Relaxed surfaces of LaSF (P4/nmm)

Miller indices refer to the conventional cell with roughly a = 4.0 Å, c = 7.0 Å. A slab's termination, or an adsorbate's site, needn't be the most stable one. Unless it was free, the lattice is the bulk crystal's, which may come from another functional.

A (111) slab (10 F, 10 La and 10 S atoms), relaxed in r2SCAN:
30
Lattice="5.7338 0 0 2.8669 7.538 0 0 0 27.6781" pbc="T T F"
S 2.867 1.726 7.984
La 5.734 1.031 8.144
F 4.159 6.504 8.599
F 7.309 6.504 8.599
S 5.734 3.69 8.992
La 2.867 4.415 9.267
La 5.734 7.296 10.37
S 5.734 0.648 10.883
F 4.269 5.363 11.192
F 7.199 5.363 11.192
S 2.867 2.548 11.538
La 5.734 3.361 11.914
La 2.867 6.313 13.163
S 5.734 7.044 13.397
F 4.281 4.267 13.839
F 7.186 4.267 13.839
S 5.734 1.49 14.281
La 2.867 2.221 14.515
La 5.734 5.173 15.764
S 2.867 5.986 16.14
F 1.465 3.171 16.486
F 4.269 3.171 16.486
S 2.867 0.348 16.796
La 5.734 1.238 17.308
La 2.867 4.119 18.412
S 5.734 4.844 18.686
F 1.575 2.03 19.079
F 4.159 2.03 19.079
La 5.734 7.503 19.534
S 2.867 6.808 19.694

A (211) slab (12 F, 12 La and 12 S atoms), relaxed in r2SCAN:
36
Lattice="8.0648 0 0 4.0765 8.0977 0 0 0 26.2393" pbc="T T F"
F 3.753 5.1 7.777
La 5.176 6.947 8.054
F 11.1 8.008 8.395
S 7.682 5.885 8.497
S 2.436 1.229 8.837
La 9.081 8.096 9.634
La 2.891 3.997 9.669
S 5.41 2.789 10.3
F 8.684 3.272 10.259
S 4.645 6.318 10.661
F 9.65 5.834 10.886
La 7.21 4.93 11.256
La 0.896 1.138 11.43
F 6.562 0.272 11.758
S 7.498 7.889 12.058
S 2.634 3.24 12.525
F 7.546 2.795 12.734
La 5.184 1.974 13.141
La 10.945 6.146 13.099
F 8.584 5.325 13.506
S 5.43 4.88 13.715
S 0.567 0.231 14.181
F 9.567 7.847 14.481
La 7.169 6.982 14.81
La 8.919 3.19 14.983
F 6.48 2.286 15.354
S 3.419 1.802 15.579
S 10.72 5.331 15.94
F 7.446 4.847 15.981
La 7.049 0.024 16.605
La 5.173 4.123 16.57
S 5.629 6.891 17.402
S 8.447 2.235 17.742
F 5.03 0.112 17.844
La 2.889 1.173 18.185
F 4.312 3.02 18.462

A (001) slab (4 F, 4 La and 4 S atoms), relaxed in r2SCAN:
12
Lattice="4.0544 0 0 0 4.0544 0 0 0 27.4684" pbc="T T F"
S 3.041 3.041 7.761
La 1.014 1.014 8.658
F 3.041 1.014 10.257
F 1.014 3.041 10.257
La 3.041 3.041 11.851
S 1.014 1.014 12.676
S 3.041 3.041 14.792
La 1.014 1.014 15.618
F 3.041 1.014 17.211
F 1.014 3.041 17.211
La 3.041 3.041 18.81
S 1.014 1.014 19.708

A (212) slab (14 F, 14 La and 14 S atoms), relaxed in r2SCAN:
42
Lattice="8.0648 0 0 -2.0383 8.8338 0 0 0 27.0716" pbc="T T F"
S -1.398 7.678 7.871
F 3.393 7.77 8.367
La 6.993 0.991 8.53
F 4.585 1.367 9.116
S 6.638 3.808 9.341
La 1.041 8.287 9.262
S 1.391 1.717 9.701
La 4.96 6.202 9.759
F 3.442 4.211 9.954
F 2.331 6.559 10.525
La 1.065 4.364 10.82
S 6.595 0.063 11.111
S -0.641 6.818 11.213
La 4.819 2.582 11.345
F 3.483 0.336 11.549
F 2.462 2.903 12.344
La 1.048 0.705 12.437
S 4.571 5.277 12.605
S -0.68 3.101 12.818
F 1.452 5.449 13.115
La 2.823 7.624 13.076
La -0.961 5.831 13.995
F 0.41 8.007 13.957
S 4.58 1.521 14.254
S 5.356 8.178 14.467
La 2.852 3.916 14.635
F 1.438 1.719 14.728
F 0.417 4.285 15.523
La 7.146 2.039 15.727
S 2.503 6.637 15.858
S 5.37 4.559 15.961
La 2.835 0.258 16.252
F -0.469 6.896 16.547
F 0.458 0.411 17.118
La 4.967 7.253 17.312
S 2.51 2.904 17.37
S 5.327 0.814 17.731
La 0.821 5.169 17.81
F -0.685 3.255 17.955
La 4.972 3.631 18.542
F 6.533 5.685 18.705
S 3.26 5.777 19.201

A (312) slab (18 F, 18 La and 18 S atoms), relaxed in r2SCAN:
54
Lattice="9.0266 0 0 1.7423 10.5508 0 0 0 26.5664" pbc="T T F"
F 6.556 1.961 7.404
F 0.476 1.409 8.027
S 3.49 4.797 8.064
La 9.327 10.495 8.053
S 7.215 8.938 8.807
La 5.795 3.489 9.031
La 1.488 3.224 9.142
F 6.226 5.918 9.181
S 1.718 8.348 9.243
F 8.334 4.35 9.309
S 3.692 1.802 10.066
La 4.1 6.807 10.129
La 8.364 6.758 10.204
S 7.276 1.193 10.496
F 4.419 9.257 10.478
S 1.829 5.229 11.208
La 6.562 10.052 11.395
F 0.94 2.209 11.487
F 6.292 7.479 11.464
La 2.393 10.126 11.531
S 5.38 4.461 11.734
S 9.062 8.623 12.395
F 8.107 5.584 12.611
F 2.748 0.338 12.736
La 7.822 3.029 12.742
La 3.088 2.88 12.768
S 3.473 7.844 12.97
S 5.553 1.504 13.596
La 1.205 6.319 13.825
La 5.939 6.468 13.799
F 6.279 9.009 13.831
F 0.92 3.764 13.956
S 8.992 0.725 14.171
S 3.646 4.887 14.833
La 8.376 9.773 15.036
F 2.735 1.869 15.103
F 8.087 7.139 15.079
La 4.207 9.847 15.171
S 7.198 4.119 15.359
F 4.607 0.091 16.089
S 1.75 8.155 16.07
La 4.926 2.541 16.437
La 0.663 2.59 16.363
S 5.334 7.546 16.501
S 7.308 1 17.323
F 9.719 4.998 17.257
F 2.801 3.43 17.385
La 7.538 6.124 17.424
La 3.231 5.858 17.536
S 1.812 0.41 17.759
S 5.536 4.551 18.503
F 8.55 7.939 18.539
La 10.468 9.404 18.513
F 2.471 7.387 19.162

A (313) slab (20 F, 20 La and 20 S atoms), relaxed in r2SCAN:
60
Lattice="8.0648 0 0 -2.0383 12.6581 0 0 0 27.8875" pbc="T T F"
S -1.388 10.886 7.907
F 3.384 10.955 8.374
La 6.991 0.271 8.811
S 6.704 6.923 8.996
La 1.056 11.344 9.33
F 4.586 0.601 9.44
F 3.349 7.044 9.451
La 5.012 9.143 9.559
S 6.641 2.977 9.979
S 1.393 0.854 10.069
F 2.334 9.439 10.332
La 1.044 7.35 10.452
F 3.446 3.307 10.637
La 4.965 5.346 10.667
S -0.634 9.641 11.14
S 4.559 11.68 11.251
La 1.061 3.327 11.501
F 2.333 5.54 11.492
F 1.456 11.913 11.722
La 4.825 1.522 11.791
S -0.656 5.741 12.226
S 4.532 7.87 12.266
La -0.987 12.168 12.657
F 2.466 1.7 12.835
F 1.442 8.02 12.827
La 2.828 10.197 13.054
S 7.384 1.836 13.334
S 4.576 4.034 13.394
La -1.005 8.292 13.772
F 1.454 4.133 13.902
F 0.408 10.452 13.986
La 2.867 6.292 14.115
S 5.351 10.551 14.493
S 4.581 0.091 14.554
La 7.098 4.387 14.833
F 1.435 0.227 15.052
F 0.42 6.565 15.061
La 2.849 2.417 15.231
S 5.395 6.715 15.621
S 2.518 8.843 15.662
La 7.14 0.404 16.096
F 0.406 2.672 16.166
F -0.472 9.045 16.395
La 0.801 11.258 16.386
S 5.367 2.904 16.636
S 2.495 4.943 16.747
La 4.961 9.238 17.221
F -1.584 11.278 17.251
La 0.818 7.235 17.435
F -0.472 5.146 17.556
S 2.507 1.072 17.819
S 3.285 11.607 17.908
La 4.915 5.442 18.329
F 7.379 1.326 18.448
F 6.577 7.541 18.437
La 0.805 3.241 18.557
S 3.223 7.662 18.892
La 4.974 1.655 19.077
F 6.542 3.63 19.514
S 3.25 3.699 19.981

A (100) slab (8 F, 8 La and 8 S atoms), relaxed in r2SCAN:
24
Lattice="4.0544 0 0 0 6.9716 0 0 0 29.8304" pbc="T T F"
F 3.041 5.591 6.876
S 1.014 2.263 7.854
La 1.014 5.014 7.896
La 3.041 1.61 9.789
F 1.014 6.843 9.751
S 3.041 4.514 9.91
S 1.014 2.407 11.867
La 1.014 5.377 11.907
F 3.041 6.955 11.855
La 3.041 1.605 13.879
S 3.041 4.541 13.91
F 1.014 6.967 13.907
F 3.041 0.005 15.923
S 1.014 2.43 15.921
La 1.014 5.367 15.952
La 3.041 1.594 17.924
F 1.014 0.017 17.976
S 3.041 4.564 17.964
S 1.014 2.457 19.92
La 1.014 5.361 20.041
F 3.041 0.128 20.08
La 3.041 1.957 21.934
S 3.041 4.708 21.976
F 1.014 1.381 22.954
